Relaxed structures from a DFT study of a Ge vacancy near the interface of pseudomorphic Si0.75Ge0.25 on Si(001)

They can include metastable forms and reference structures, such as a clean host or a free molecule. Learned potentials proposed many of the starting structures, and made any amorphous part.

A periodic cell (Ge29Si210), relaxed in r2SCAN:
239
Lattice="12.174 0 0 0 12.174 0 0 0 32.9198" pbc="T T T"
Si 7.916 0.599 0.689
Si 11.565 1.856 0.698
Si 3.038 3.034 0.715
Si 6.68 4.288 0.693
Ge 10.342 5.477 0.719
Si 1.827 6.688 0.71
Si 5.469 7.927 0.705
Ge 9.121 9.136 0.716
Ge 0.629 10.312 0.694
Si 4.269 11.568 0.714
Ge 0.015 0.027 2.093
Si 3.659 1.215 2.083
Ge 7.311 2.443 2.084
Si 10.968 3.635 2.111
Si 2.406 4.855 2.063
Si 6.105 6.112 2.058
Si 9.749 7.312 2.124
Si 1.232 8.483 2.112
Si 4.857 9.74 2.084
Si 8.472 10.979 2.091
Ge 4.247 5.503 3.438
Si 7.908 6.715 3.444
Si 1.866 0.607 3.476
Si 5.472 1.794 3.46
Si 9.16 3.031 3.48
Si 0.605 4.276 3.464
Si 11.581 7.896 3.479
Si 3.045 9.14 3.468
Si 6.667 10.351 3.462
Ge 10.308 11.569 3.5
Si 3.623 7.328 4.846
Si 7.292 8.521 4.801
Si 10.974 9.711 4.834
Si 2.47 10.969 4.837
Si 6.079 12.169 4.842
Si 9.715 1.242 4.896
Ge 1.212 2.433 4.872
Ge 4.869 3.627 4.864
Ge 8.531 4.881 4.856
Si 0.011 6.081 4.86
Si 7.877 0.632 6.22
Si 10.384 5.468 6.249
Si 1.835 6.691 6.223
Ge 5.483 7.891 6.228
Ge 9.134 9.09 6.208
Ge 0.621 10.357 6.231
Si 4.261 11.609 6.222
Si 11.533 1.824 6.268
Si 3.042 3.044 6.277
Si 6.696 4.258 6.255
Si 12.171 0.021 7.639
Si 3.647 1.226 7.635
Si 7.272 2.434 7.598
Si 10.958 3.651 7.633
Si 2.462 4.884 7.602
Si 6.091 6.05 7.641
Si 9.725 7.256 7.615
Si 1.212 8.491 7.601
Ge 4.885 9.787 7.636
Ge 8.536 10.982 7.628
Si 1.814 0.634 8.996
Si 5.467 1.856 8.998
Si 9.094 3.015 8.95
Si 0.646 4.28 8.956
Si 4.272 5.444 9.007
Si 7.925 6.646 8.982
Ge 11.545 7.912 9.013
Ge 2.998 9.146 9.031
Si 6.723 10.357 9.036
Si 10.383 11.576 9.029
Si 9.743 1.24 10.348
Si 1.229 2.481 10.344
Si 8.508 4.813 10.339
Ge 6.135 0.043 10.405
Si 4.866 3.645 10.414
Si 0.017 6.043 10.372
Ge 3.644 7.258 10.432
Ge 7.326 8.482 10.397
Si 10.953 9.761 10.425
Si 2.37 11.007 10.393
Ge 11.469 2.158 11.735
Ge 10.435 5.14 11.736
Si 8.007 0.617 11.798
Si 3.003 3.085 11.768
Si 6.725 4.232 11.763
Si 1.758 6.694 11.8
Si 5.494 7.857 11.807
Si 9.184 9.038 11.797
Si 0.566 10.459 11.787
Ge 4.225 11.601 11.776
Si 12.144 0.183 13.136
Si 9.748 7.114 13.126
Si 1.188 8.577 13.128
Si 8.577 10.916 13.148
Si 3.667 1.293 13.153
Si 7.569 2.51 13.153
Si 2.213 4.826 13.169
Si 6.039 6.018 13.163
Ge 4.879 9.715 13.18
Si 1.842 0.632 14.51
Ge 5.604 1.881 14.506
Si 9.479 3.204 14.546
Ge 0.174 4.155 14.527
Si 4.136 5.438 14.507
Si 7.89 6.655 14.519
Ge 11.534 7.895 14.529
Si 3 9.115 14.538
Si 6.749 10.356 14.537
Si 10.381 11.592 14.507
Ge 9.759 1.253 15.913
Ge 1.195 2.428 15.943
Si 4.874 3.688 15.903
Si 8.559 4.884 15.919
Si 3.622 7.285 15.884
Si 7.318 8.509 15.878
Si 10.945 9.775 15.897
Si 2.42 10.964 15.875
Si 6.11 12.168 15.899
Si 12.143 6.075 15.956
Si 5.472 7.91 17.232
Si 4.254 11.571 17.237
Si 7.89 0.625 17.289
Si 3.073 3.064 17.287
Si 6.707 4.276 17.261
Si 10.331 5.521 17.33
Si 1.824 6.678 17.277
Si 9.125 9.146 17.261
Si 0.605 10.354 17.26
Si 11.572 1.797 17.365
Si 3.655 1.214 18.625
Si 7.292 2.452 18.639
Si 6.093 6.105 18.622
Si 1.214 8.524 18.623
Si 4.865 9.741 18.604
Si 8.518 10.965 18.634
Si 10.951 3.664 18.659
Si 2.443 4.873 18.651
Si 9.73 7.345 18.666
Si 0.003 12.142 18.68
Si 1.838 0.605 20.006
Si 5.471 1.83 20
Si 9.12 3.053 20.007
Si 0.611 4.266 20.009
Si 4.273 5.49 19.998
Si 7.901 6.718 20.007
Si 11.571 7.93 20.008
Si 3.045 9.135 19.981
Si 6.684 10.353 19.984
Si 10.337 11.554 20.017
Si 6.085 0.002 21.356
Si 9.733 1.221 21.363
Si 1.22 2.435 21.363
Si 4.868 3.66 21.36
Si 8.514 4.883 21.362
Si 0.002 6.096 21.364
Si 3.653 7.316 21.356
Si 7.292 8.538 21.366
Si 10.954 9.74 21.38
Si 2.444 10.954 21.362
Si 7.909 0.609 22.723
Si 11.563 1.829 22.721
Si 3.042 3.051 22.723
Si 6.692 4.266 22.724
Si 10.345 5.486 22.72
Si 1.829 6.705 22.721
Si 5.472 7.924 22.727
Si 9.123 9.133 22.73
Si 0.613 10.355 22.726
Si 4.264 11.568 22.725
Si 0 0.007 24.086
Si 3.652 1.223 24.082
Si 7.302 2.437 24.083
Si 10.954 3.658 24.081
Si 2.433 4.877 24.084
Si 6.083 6.093 24.084
Si 9.734 7.306 24.088
Si 1.217 8.528 24.087
Si 4.869 9.746 24.091
Si 8.52 10.962 24.089
Si 1.826 0.618 25.446
Si 5.477 1.829 25.445
Si 9.129 3.045 25.443
Si 0.606 4.268 25.444
Si 4.258 5.483 25.445
Si 7.91 6.696 25.448
Si 11.563 7.918 25.446
Si 3.041 9.138 25.448
Si 10.348 11.571 25.448
Si 6.695 10.351 25.451
Si 6.084 0.004 26.809
Si 9.739 1.223 26.811
Si 1.217 2.444 26.808
Si 4.868 3.655 26.805
Si 8.517 4.868 26.808
Si 12.171 6.092 26.808
Si 3.65 7.31 26.805
Si 7.305 8.524 26.808
Si 10.956 9.744 26.808
Si 2.433 10.965 26.807
Si 7.909 0.613 28.169
Si 11.566 1.834 28.171
Si 3.044 3.05 28.169
Si 6.691 4.26 28.17
Si 10.343 5.478 28.168
Si 1.825 6.702 28.167
Si 5.478 7.913 28.164
Si 9.13 9.135 28.17
Si 0.609 10.354 28.167
Si 4.258 11.571 28.171
Si 0.004 0.006 29.528
Si 3.651 1.225 29.534
Si 7.298 2.435 29.534
Si 10.955 3.657 29.538
Si 2.435 4.877 29.529
Si 6.078 6.086 29.528
Si 9.733 7.304 29.526
Si 1.219 8.528 29.529
Si 4.871 9.739 29.523
Si 8.521 10.963 29.532
Si 1.827 0.613 30.895
Si 5.474 1.83 30.903
Si 9.124 3.042 30.895
Si 0.614 4.268 30.893
Si 4.255 5.482 30.899
Si 7.902 6.698 30.885
Si 11.562 7.911 30.879
Si 3.052 9.128 30.889
Si 6.691 10.352 30.888
Si 10.352 11.576 30.887
Si 8.495 4.869 32.241
Si 0.016 6.101 32.248
Si 7.276 8.518 32.243
Si 10.953 9.738 32.224
Si 2.471 10.963 32.241
Si 6.087 0 32.259
Si 9.744 1.22 32.262
Si 1.219 2.441 32.258
Si 4.856 3.656 32.266
Si 3.648 7.307 32.267

A periodic cell (Ge29Si210, charge -2), relaxed in r2SCAN:
239
Lattice="12.174 0 0 0 12.174 0 0 0 32.9198" pbc="T T T"
Si 7.901 0.594 0.709
Si 11.551 1.848 0.711
Si 3.023 3.022 0.731
Si 6.665 4.278 0.708
Ge 10.332 5.469 0.73
Si 1.818 6.678 0.725
Si 5.457 7.918 0.725
Ge 9.109 9.131 0.732
Ge 0.616 10.305 0.708
Si 4.256 11.557 0.735
Ge 12.168 0.018 2.112
Si 3.636 1.201 2.109
Ge 7.286 2.434 2.11
Si 10.949 3.625 2.127
Si 2.388 4.841 2.083
Si 6.083 6.097 2.079
Si 9.732 7.301 2.139
Si 1.211 8.471 2.127
Si 4.838 9.727 2.112
Si 8.453 10.971 2.114
Si 1.839 0.592 3.506
Si 5.441 1.788 3.495
Si 9.141 3.021 3.503
Si 0.583 4.264 3.485
Ge 4.225 5.484 3.471
Si 7.89 6.697 3.459
Si 11.561 7.884 3.5
Si 3.017 9.121 3.494
Si 6.648 10.344 3.492
Ge 10.287 11.559 3.526
Si 7.271 8.5 4.818
Si 9.692 1.234 4.925
Ge 1.18 2.423 4.901
Ge 4.833 3.613 4.92
Ge 8.505 4.867 4.884
Si 12.15 6.064 4.886
Si 3.577 7.303 4.878
Si 10.95 9.695 4.858
Si 2.432 10.946 4.869
Si 6.053 12.165 4.878
Ge 5.45 7.871 6.232
Ge 9.112 9.065 6.229
Si 4.22 11.605 6.248
Si 7.855 0.63 6.258
Si 11.505 1.813 6.306
Si 2.988 3.037 6.334
Si 6.678 4.24 6.298
Si 10.357 5.447 6.286
Si 1.785 6.659 6.271
Ge 0.588 10.326 6.279
Ge 4.849 9.766 7.635
Ge 8.514 10.959 7.64
Si 12.149 0.008 7.672
Si 3.597 1.212 7.678
Si 7.274 2.43 7.662
Si 10.921 3.634 7.684
Si 2.367 4.856 7.689
Si 6.044 6.042 7.658
Si 9.695 7.235 7.651
Si 1.151 8.444 7.663
Si 5.433 1.847 9.014
Si 9.094 3.012 9.047
Si 4.22 5.43 9.021
Si 7.875 6.64 8.996
Ge 2.971 9.118 9.038
Si 6.683 10.345 9.029
Si 10.354 11.56 9.041
Si 1.763 0.639 9.068
Si 0.552 4.229 9.093
Ge 11.498 7.822 9.114
Ge 6.103 0.024 10.402
Si 9.765 1.193 10.399
Si 4.798 3.631 10.421
Si 8.456 4.854 10.383
Ge 7.289 8.493 10.404
Si 10.934 9.746 10.431
Si 2.352 10.971 10.401
Si 1.098 2.416 10.495
Ge 3.598 7.237 10.452
Si 12.051 5.945 10.562
Si 6.65 4.242 11.744
Si 7.957 0.649 11.777
Si 2.962 3.044 11.792
Si 1.736 6.62 11.839
Si 5.462 7.856 11.813
Si 9.123 9.163 11.799
Si 0.591 10.33 11.796
Ge 4.206 11.582 11.775
Ge 11.384 1.967 12.002
Ge 10.17 5.254 12.024
Si 7.594 2.563 13.096
Si 9.664 7.323 13.138
Si 1.208 8.502 13.145
Si 0.025 12.168 13.13
Si 3.681 1.272 13.161
Si 2.268 4.798 13.211
Si 6.049 6.039 13.169
Ge 4.878 9.716 13.188
Si 8.555 11.001 13.153
Si 9.818 3.41 13.972
Si 1.861 0.599 14.507
Ge 5.646 1.898 14.464
Ge 0.252 4.166 14.519
Si 4.179 5.445 14.514
Si 7.881 6.721 14.535
Ge 11.53 7.908 14.541
Si 3.013 9.104 14.548
Si 6.749 10.382 14.536
Si 10.399 11.585 14.518
Ge 9.84 1.433 15.687
Si 8.706 4.852 15.707
Si 6.148 0.032 15.885
Ge 1.261 2.436 15.923
Si 4.937 3.692 15.888
Si 0.025 6.082 15.941
Si 3.656 7.289 15.893
Si 7.313 8.549 15.895
Si 10.96 9.781 15.908
Si 2.457 10.962 15.883
Si 6.843 4.285 17.139
Si 8.006 0.694 17.165
Si 5.493 7.928 17.244
Si 4.3 11.584 17.231
Si 11.59 1.817 17.289
Si 3.132 3.06 17.265
Si 10.358 5.516 17.261
Si 1.849 6.706 17.274
Si 9.146 9.152 17.262
Si 0.628 10.37 17.259
Si 0.02 0.005 18.643
Si 3.697 1.225 18.618
Si 7.353 2.468 18.568
Si 10.982 3.673 18.609
Si 2.478 4.876 18.621
Si 6.163 6.083 18.557
Si 9.757 7.329 18.631
Si 1.245 8.543 18.623
Si 4.894 9.759 18.607
Si 8.56 11.021 18.571
Si 4.325 5.488 19.947
Si 6.734 10.386 19.948
Si 1.859 0.622 19.98
Si 5.532 1.845 19.957
Si 9.158 3.062 19.969
Si 0.637 4.273 19.975
Si 7.934 6.718 19.981
Si 11.59 7.931 19.983
Si 3.071 9.155 19.981
Si 10.366 11.571 19.989
Si 6.12 0.02 21.333
Si 9.758 1.233 21.34
Si 1.241 2.448 21.341
Si 4.904 3.664 21.327
Si 8.542 4.883 21.338
Si 0.028 6.099 21.34
Si 3.693 7.313 21.322
Si 7.325 8.553 21.329
Si 10.973 9.748 21.353
Si 2.461 10.975 21.35
Si 7.937 0.618 22.708
Si 11.585 1.837 22.704
Si 3.071 3.059 22.696
Si 6.719 4.272 22.705
Si 10.37 5.488 22.702
Si 1.86 6.707 22.693
Si 5.503 7.936 22.698
Si 9.146 9.138 22.711
Si 0.629 10.362 22.709
Si 4.29 11.584 22.703
Si 0.013 0.011 24.074
Si 3.67 1.232 24.067
Si 7.319 2.443 24.071
Si 10.972 3.661 24.07
Si 2.455 4.88 24.064
Si 6.104 6.101 24.064
Si 9.753 7.308 24.071
Si 1.238 8.529 24.064
Si 4.886 9.754 24.069
Si 8.537 10.965 24.076
Si 1.841 0.621 25.433
Si 5.492 1.834 25.436
Si 9.144 3.048 25.436
Si 0.625 4.271 25.431
Si 4.277 5.489 25.43
Si 7.927 6.699 25.437
Si 11.581 7.919 25.431
Si 3.057 9.143 25.432
Si 6.708 10.354 25.438
Si 10.361 11.573 25.441
Si 6.091 0.004 26.802
Si 9.746 1.223 26.807
Si 1.226 2.444 26.801
Si 4.877 3.659 26.798
Si 8.526 4.869 26.803
Si 0.007 6.092 26.801
Si 3.659 7.312 26.795
Si 7.313 8.524 26.801
Si 10.966 9.742 26.801
Si 2.442 10.966 26.798
Si 7.914 0.611 28.168
Si 11.572 1.833 28.169
Si 3.051 3.05 28.165
Si 6.697 4.26 28.169
Si 10.351 5.477 28.165
Si 1.833 6.702 28.163
Si 5.483 7.912 28.162
Si 9.136 9.133 28.167
Si 0.616 10.353 28.164
Si 4.263 11.57 28.168
Si 0.003 0.002 29.53
Si 3.65 1.222 29.535
Si 7.296 2.431 29.537
Si 10.954 3.654 29.54
Si 2.435 4.874 29.53
Si 6.077 6.083 29.531
Si 9.732 7.3 29.528
Si 1.22 8.525 29.53
Si 4.87 9.735 29.525
Si 8.519 10.958 29.534
Si 1.824 0.608 30.901
Si 5.469 1.823 30.91
Si 9.12 3.038 30.901
Si 0.612 4.263 30.898
Si 4.252 5.477 30.907
Si 7.899 6.694 30.892
Si 11.56 7.907 30.885
Si 3.05 9.124 30.896
Si 6.687 10.347 30.896
Si 10.347 11.572 30.893
Si 10.943 9.732 32.234
Si 9.731 1.214 32.274
Si 1.209 2.433 32.267
Si 4.844 3.646 32.278
Si 8.483 4.862 32.252
Si 0.009 6.093 32.257
Si 3.64 7.3 32.278
Si 7.265 8.51 32.256
Si 2.462 10.956 32.253
Si 6.075 12.165 32.273

A periodic cell (Ge29Si210, charge -1, net moment 1 μB), relaxed in r2SCAN:
239
Lattice="12.174 0 0 0 12.174 0 0 0 32.9198" pbc="T T T"
Si 7.907 0.595 0.701
Si 11.557 1.849 0.704
Si 3.029 3.024 0.726
Si 6.672 4.282 0.703
Ge 10.336 5.47 0.725
Si 1.822 6.679 0.719
Si 5.462 7.92 0.718
Ge 9.115 9.131 0.723
Ge 0.621 10.306 0.701
Si 4.262 11.559 0.727
Ge 0.002 0.019 2.103
Si 3.644 1.203 2.101
Ge 7.295 2.437 2.101
Si 10.956 3.627 2.119
Si 2.395 4.844 2.076
Si 6.092 6.102 2.073
Si 9.739 7.303 2.132
Si 1.218 8.474 2.119
Si 4.846 9.73 2.103
Si 8.463 10.972 2.102
Si 1.848 0.593 3.495
Si 5.452 1.79 3.484
Si 9.149 3.024 3.494
Si 0.59 4.267 3.477
Ge 4.233 5.49 3.46
Si 7.899 6.704 3.455
Si 11.568 7.886 3.491
Si 3.024 9.127 3.482
Si 6.66 10.344 3.478
Ge 10.296 11.561 3.515
Si 7.282 8.508 4.813
Si 10.958 9.699 4.848
Si 9.702 1.235 4.912
Ge 1.192 2.425 4.889
Ge 4.846 3.619 4.902
Ge 8.515 4.871 4.874
Si 12.161 6.068 4.876
Si 3.589 7.312 4.864
Si 2.442 10.95 4.859
Si 6.069 12.164 4.86
Si 7.867 0.631 6.244
Ge 5.459 7.877 6.223
Ge 9.124 9.073 6.226
Si 4.241 11.599 6.226
Si 11.516 1.816 6.291
Si 3.003 3.042 6.314
Si 6.686 4.247 6.284
Si 10.365 5.455 6.275
Si 1.799 6.671 6.254
Ge 0.595 10.328 6.268
Si 3.634 1.212 7.643
Si 7.282 2.432 7.641
Si 6.053 6.048 7.645
Si 9.703 7.24 7.644
Ge 4.862 9.771 7.63
Ge 8.524 10.97 7.638
Si 12.158 0.013 7.659
Si 10.935 3.638 7.665
Si 2.391 4.868 7.662
Si 1.162 8.449 7.653
Si 1.81 0.612 9.014
Si 5.452 1.85 9.002
Si 9.096 3.035 9.02
Si 4.233 5.435 9.011
Si 7.879 6.648 8.985
Ge 2.981 9.118 9.031
Si 6.696 10.349 9.028
Si 10.37 11.568 9.046
Si 0.574 4.253 9.053
Ge 11.508 7.826 9.103
Ge 6.118 0.032 10.398
Si 9.739 1.223 10.387
Si 1.218 2.433 10.391
Si 4.826 3.636 10.406
Si 8.464 4.862 10.369
Ge 3.604 7.237 10.445
Ge 7.292 8.492 10.398
Si 10.937 9.746 10.432
Si 2.368 10.973 10.395
Si 12.06 5.944 10.549
Si 6.664 4.251 11.739
Si 7.965 0.646 11.797
Ge 11.555 1.859 11.809
Si 3.003 3.055 11.782
Si 1.737 6.624 11.83
Si 5.464 7.856 11.808
Si 9.13 9.133 11.798
Si 0.596 10.341 11.787
Ge 4.221 11.582 11.773
Ge 10.19 5.187 12.005
Si 7.529 2.549 13.115
Si 9.676 7.275 13.129
Si 1.207 8.507 13.144
Si 3.675 1.266 13.154
Si 2.272 4.797 13.199
Si 6.043 6.037 13.165
Ge 4.877 9.712 13.187
Si 8.555 10.978 13.152
Si 0.041 12.169 13.168
Si 9.582 3.382 14.194
Si 1.877 0.597 14.529
Ge 5.608 1.885 14.487
Ge 0.251 4.104 14.478
Si 4.174 5.441 14.513
Si 7.871 6.726 14.525
Ge 11.527 7.895 14.532
Si 3.012 9.098 14.547
Si 6.744 10.377 14.537
Si 10.384 11.586 14.516
Ge 9.815 1.397 15.744
Si 8.629 4.902 15.8
Si 6.133 0.019 15.893
Ge 1.266 2.432 15.936
Si 4.912 3.689 15.897
Si 0.01 6.046 15.908
Si 3.646 7.281 15.892
Si 7.308 8.546 15.897
Si 10.957 9.775 15.905
Si 2.456 10.947 15.89
Si 7.972 0.679 17.196
Si 6.785 4.278 17.19
Si 5.482 7.921 17.244
Si 4.291 11.574 17.243
Si 11.591 1.818 17.301
Si 3.124 3.055 17.287
Si 10.364 5.513 17.274
Si 1.831 6.682 17.26
Si 9.141 9.15 17.262
Si 0.622 10.361 17.26
Si 3.691 1.216 18.629
Si 7.336 2.46 18.595
Si 10.975 3.668 18.623
Si 2.466 4.873 18.631
Si 6.14 6.092 18.583
Si 9.754 7.33 18.635
Si 1.234 8.525 18.614
Si 4.886 9.749 18.613
Si 8.552 11.008 18.586
Si 0.011 12.169 18.646
Si 1.849 0.617 19.985
Si 5.518 1.835 19.977
Si 9.15 3.057 19.982
Si 0.63 4.269 19.986
Si 4.307 5.487 19.964
Si 7.93 6.714 19.986
Si 11.586 7.926 19.989
Si 3.059 9.142 19.978
Si 6.724 10.376 19.957
Si 10.359 11.566 19.996
Si 6.114 0.01 21.344
Si 9.753 1.227 21.347
Si 1.235 2.442 21.348
Si 4.894 3.661 21.338
Si 8.536 4.881 21.346
Si 0.021 6.096 21.347
Si 3.682 7.312 21.333
Si 7.322 8.547 21.336
Si 2.452 10.965 21.348
Si 10.969 9.743 21.358
Si 7.932 0.613 22.715
Si 11.58 1.832 22.71
Si 3.063 3.054 22.703
Si 6.713 4.269 22.71
Si 10.364 5.485 22.708
Si 1.851 6.704 22.702
Si 5.497 7.931 22.703
Si 9.143 9.134 22.716
Si 0.624 10.357 22.712
Si 4.281 11.576 22.705
Si 0.011 0.007 24.077
Si 3.666 1.226 24.069
Si 7.316 2.439 24.074
Si 10.968 3.658 24.074
Si 2.45 4.877 24.069
Si 6.1 6.098 24.068
Si 9.749 7.306 24.076
Si 1.233 8.527 24.07
Si 4.882 9.749 24.072
Si 8.535 10.961 24.08
Si 1.838 0.618 25.435
Si 5.488 1.83 25.436
Si 9.141 3.046 25.438
Si 0.621 4.268 25.435
Si 4.273 5.486 25.433
Si 7.923 6.697 25.439
Si 11.577 7.917 25.435
Si 3.055 9.139 25.435
Si 6.705 10.352 25.44
Si 10.36 11.57 25.443
Si 6.09 0.003 26.802
Si 9.745 1.221 26.807
Si 1.225 2.442 26.802
Si 4.876 3.656 26.797
Si 8.524 4.867 26.803
Si 0.006 6.09 26.802
Si 3.658 7.309 26.797
Si 7.312 8.523 26.801
Si 10.965 9.74 26.803
Si 2.442 10.963 26.799
Si 7.914 0.61 28.167
Si 11.572 1.832 28.169
Si 3.051 3.048 28.164
Si 6.697 4.258 28.168
Si 10.35 5.476 28.165
Si 1.833 6.7 28.163
Si 5.483 7.911 28.161
Si 9.136 9.133 28.166
Si 0.617 10.351 28.164
Si 4.263 11.569 28.168
Si 0.005 0.002 29.528
Si 3.652 1.222 29.533
Si 7.298 2.43 29.535
Si 10.956 3.653 29.538
Si 2.437 4.873 29.528
Si 6.079 6.082 29.529
Si 9.734 7.3 29.526
Si 1.222 8.525 29.528
Si 4.872 9.735 29.523
Si 8.521 10.958 29.532
Si 1.827 0.609 30.897
Si 5.473 1.825 30.907
Si 9.123 3.038 30.897
Si 0.615 4.263 30.895
Si 4.254 5.477 30.903
Si 7.901 6.694 30.888
Si 11.563 7.907 30.881
Si 3.053 9.124 30.893
Si 6.69 10.347 30.892
Si 10.35 11.572 30.889
Si 8.488 4.862 32.247
Si 10.948 9.732 32.227
Si 2.467 10.957 32.248
Si 9.736 1.215 32.268
Si 1.214 2.434 32.263
Si 4.85 3.648 32.274
Si 0.013 6.094 32.252
Si 3.644 7.3 32.273
Si 7.27 8.511 32.25
Si 6.08 12.167 32.267

A periodic cell (Ge29Si210, net moment 2 μB), relaxed in r2SCAN:
239
Lattice="12.174 0 0 0 12.174 0 0 0 32.9198" pbc="T T T"
Si 7.914 0.599 0.693
Si 11.564 1.854 0.698
Si 3.038 3.032 0.718
Si 6.68 4.287 0.696
Ge 10.343 5.475 0.719
Si 1.829 6.685 0.713
Si 5.47 7.926 0.711
Ge 9.122 9.135 0.718
Ge 0.629 10.31 0.696
Si 4.269 11.565 0.72
Ge 0.013 0.025 2.095
Si 3.658 1.213 2.09
Ge 7.308 2.443 2.09
Si 10.968 3.633 2.112
Si 2.407 4.851 2.069
Si 6.105 6.109 2.064
Si 9.75 7.309 2.126
Si 1.23 8.481 2.114
Si 4.857 9.738 2.094
Si 8.473 10.978 2.094
Ge 4.248 5.497 3.45
Si 7.911 6.711 3.447
Si 1.862 0.605 3.48
Si 5.468 1.796 3.472
Si 9.161 3.029 3.484
Si 0.603 4.274 3.468
Si 11.581 7.893 3.483
Si 3.04 9.134 3.475
Si 6.67 10.352 3.469
Ge 10.306 11.568 3.504
Si 7.295 8.518 4.804
Si 10.972 9.708 4.838
Si 2.464 10.967 4.84
Si 6.086 0 4.851
Si 9.718 1.242 4.902
Ge 1.209 2.433 4.878
Ge 4.867 3.626 4.888
Ge 8.531 4.878 4.862
Si 0.005 6.077 4.866
Si 3.612 7.319 4.854
Si 7.885 0.64 6.235
Si 1.823 6.68 6.239
Ge 5.481 7.885 6.221
Ge 9.136 9.086 6.215
Ge 0.616 10.354 6.24
Si 4.26 11.611 6.216
Si 11.533 1.824 6.278
Si 3.028 3.047 6.296
Si 6.705 4.253 6.274
Si 10.382 5.464 6.26
Si 0 0.023 7.648
Si 3.652 1.222 7.634
Si 7.301 2.44 7.632
Si 10.957 3.649 7.648
Si 2.427 4.874 7.639
Si 6.082 6.051 7.641
Si 9.72 7.25 7.626
Si 1.2 8.483 7.61
Ge 4.883 9.785 7.62
Ge 8.542 10.982 7.633
Si 1.825 0.623 9.001
Si 5.473 1.855 8.994
Si 9.124 3.032 9.007
Si 0.609 4.261 9.016
Si 4.261 5.441 9.004
Si 7.911 6.652 8.988
Ge 11.539 7.89 9.034
Ge 3.002 9.137 9.016
Si 6.716 10.359 9.021
Si 10.387 11.583 9.041
Ge 6.131 0.038 10.395
Si 9.764 1.235 10.39
Si 1.235 2.446 10.373
Si 4.863 3.643 10.401
Si 8.499 4.845 10.37
Si 12.153 6.03 10.434
Ge 3.642 7.257 10.423
Ge 7.312 8.498 10.39
Si 10.952 9.758 10.421
Si 2.38 10.985 10.386
Si 7.985 0.642 11.793
Ge 11.575 1.899 11.818
Si 3.024 3.055 11.764
Si 6.699 4.257 11.755
Ge 10.312 5.371 11.847
Si 1.773 6.662 11.799
Si 5.485 7.867 11.8
Si 9.143 9.141 11.786
Si 0.604 10.353 11.777
Ge 4.23 11.586 11.768
Si 3.672 1.267 13.149
Si 7.515 2.523 13.124
Si 2.274 4.811 13.146
Si 9.684 7.293 13.141
Si 1.211 8.519 13.133
Si 0.033 0.005 13.154
Si 6.038 6.041 13.159
Ge 4.879 9.714 13.182
Si 8.554 10.972 13.152
Si 9.44 3.223 14.433
Ge 0.249 4.149 14.449
Si 1.867 0.587 14.517
Ge 5.59 1.874 14.503
Si 4.159 5.442 14.507
Si 7.87 6.701 14.524
Ge 11.53 7.918 14.531
Si 3.01 9.102 14.541
Si 6.742 10.366 14.539
Si 10.384 11.571 14.511
Ge 9.781 1.286 15.85
Si 6.113 0 15.9
Ge 1.2 2.411 15.904
Si 4.88 3.686 15.895
Si 8.572 4.898 15.864
Si 12.131 6.059 15.904
Si 3.628 7.279 15.886
Si 7.301 8.529 15.894
Si 10.945 9.776 15.916
Si 2.441 10.943 15.891
Si 6.726 4.276 17.231
Si 1.811 6.667 17.249
Si 5.466 7.914 17.242
Si 4.267 11.566 17.247
Si 7.915 0.639 17.254
Si 11.574 1.808 17.334
Si 3.072 3.061 17.265
Si 10.336 5.509 17.298
Si 9.124 9.142 17.266
Si 0.61 10.357 17.265
Si 3.655 1.216 18.615
Si 7.306 2.455 18.616
Si 10.954 3.664 18.641
Si 2.438 4.869 18.631
Si 6.104 6.098 18.607
Si 9.735 7.331 18.65
Si 1.211 8.513 18.61
Si 4.869 9.74 18.615
Si 8.528 10.978 18.617
Si 0.004 12.155 18.664
Si 1.837 0.611 19.997
Si 5.479 1.834 19.98
Si 9.128 3.053 19.995
Si 0.611 4.265 19.997
Si 4.275 5.484 19.977
Si 7.908 6.711 19.997
Si 11.571 7.923 19.997
Si 3.04 9.129 19.975
Si 6.696 10.36 19.976
Si 10.343 11.559 20.006
Si 6.088 0.007 21.345
Si 4.871 3.659 21.346
Si 3.658 7.31 21.343
Si 9.737 1.223 21.355
Si 1.221 2.438 21.356
Si 8.519 4.879 21.355
Si 0.005 6.094 21.356
Si 7.302 8.537 21.353
Si 10.957 9.74 21.367
Si 2.44 10.954 21.35
Si 7.912 0.611 22.715
Si 11.566 1.83 22.715
Si 3.047 3.051 22.713
Si 6.695 4.265 22.715
Si 10.349 5.483 22.715
Si 1.833 6.702 22.712
Si 5.478 7.923 22.712
Si 9.129 9.132 22.722
Si 0.612 10.354 22.718
Si 4.264 11.568 22.711
Si 0.001 0.006 24.08
Si 3.653 1.222 24.073
Si 7.303 2.437 24.077
Si 10.957 3.657 24.078
Si 2.437 4.876 24.077
Si 6.087 6.093 24.075
Si 9.739 7.305 24.081
Si 1.221 8.527 24.078
Si 4.871 9.745 24.078
Si 8.522 10.961 24.081
Si 1.828 0.617 25.44
Si 5.478 1.827 25.438
Si 9.13 3.045 25.439
Si 0.61 4.267 25.439
Si 4.263 5.483 25.439
Si 7.913 6.695 25.441
Si 11.567 7.917 25.44
Si 3.045 9.137 25.44
Si 6.696 10.35 25.442
Si 10.349 11.57 25.443
Si 6.085 0.002 26.804
Si 9.74 1.222 26.807
Si 1.219 2.442 26.804
Si 4.87 3.654 26.8
Si 8.519 4.868 26.804
Si 0 6.091 26.805
Si 3.653 7.309 26.8
Si 7.307 8.523 26.803
Si 10.958 9.742 26.804
Si 2.436 10.964 26.802
Si 7.91 0.611 28.166
Si 11.568 1.833 28.168
Si 3.046 3.049 28.165
Si 6.692 4.258 28.167
Si 10.345 5.477 28.165
Si 1.828 6.701 28.164
Si 5.479 7.912 28.161
Si 9.131 9.134 28.166
Si 0.611 10.353 28.164
Si 4.259 11.57 28.168
Si 0.005 0.004 29.527
Si 3.652 1.224 29.532
Si 7.299 2.433 29.533
Si 10.956 3.656 29.537
Si 2.437 4.876 29.527
Si 6.079 6.085 29.526
Si 9.734 7.302 29.524
Si 1.221 8.527 29.527
Si 4.872 9.737 29.521
Si 8.521 10.961 29.53
Si 1.828 0.612 30.895
Si 5.474 1.828 30.903
Si 9.125 3.041 30.894
Si 0.616 4.266 30.892
Si 4.256 5.481 30.899
Si 7.903 6.697 30.884
Si 11.564 7.91 30.878
Si 3.054 9.127 30.89
Si 6.692 10.35 30.889
Si 10.352 11.575 30.886
Si 8.495 4.867 32.242
Si 0.018 6.099 32.249
Si 7.276 8.516 32.245
Si 10.953 9.736 32.224
Si 2.472 10.962 32.243
Si 9.742 1.219 32.263
Si 1.22 2.439 32.258
Si 4.856 3.654 32.268
Si 3.65 7.306 32.269
Si 6.086 12.171 32.262
